Relaxed crystal structures

Pt2PdSi (Cmcm), relaxed in r2SCAN:
{"group": "Cmcm", "cell": {"a": 3.683, "b": 8.912, "c": 7.205}, "sites": [["Pt", "8f", 0, 0.1416, 0.0552], ["Pd", "4c", 0, 0.4402, 0.25], ["Si", "4c", 0, 0.7306, 0.25]]}

Pt2PdSi (C2/m), relaxed in r2SCAN:
{"group": "C2/m", "cell": {"a": 7.872, "b": 7.83, "c": 5.409, "beta": 135.05}, "sites": [["Pt", "4g", 0, 0.1829, 0], ["Pt", "4i", 0.2904, 0, 0.9427], ["Pd", "4h", 0, 0.2732, 0.5], ["Si", "4i", 0.2791, 0, 0.4986]]}

Rb2Au3Sb4 (Fmmm), relaxed in r2SCAN:
{"group": "Fmmm", "cell": {"a": 7.307, "b": 12.65, "c": 12.874}, "sites": [["Rb", "8i", 0, 0, 0.3602], ["Au", "4a", 0, 0, 0], ["Au", "8e", 0.25, 0.25, 0], ["Sb", "16m", 0, 0.1713, 0.1317]]}

Rb2Au3Sb4 (C2/m), relaxed in r2SCAN:
{"group": "C2/m", "cell": {"a": 23.351, "b": 4.178, "c": 7.416, "beta": 122.21}, "sites": [["Rb", "4i", 0.1483, 0, 0.4974], ["Au", "2a", 0, 0, 0], ["Au", "4i", 0.2228, 0, 0.0469], ["Sb", "4i", 0.0609, 0, 0.7862], ["Sb", "4i", 0.6548, 0, 0.0907]]}

Er4Ni3Ga (Pmm2), relaxed in r2SCAN:
{"group": "Pmm2", "cell": {"a": 3.664, "b": 4.266, "c": 10.176}, "sites": [["Er", "1a", 0, 0, 0], ["Er", "1b", 0, 0.5, 0.2977], ["Er", "1c", 0.5, 0, 0.5083], ["Er", "1d", 0.5, 0.5, 0.7729], ["Ni", "1a", 0, 0, 0.7119], ["Ni", "1b", 0, 0.5, 0.5719], ["Ni", "1c", 0.5, 0, 0.216], ["Ga", "1d", 0.5, 0.5, 0.0745]]}
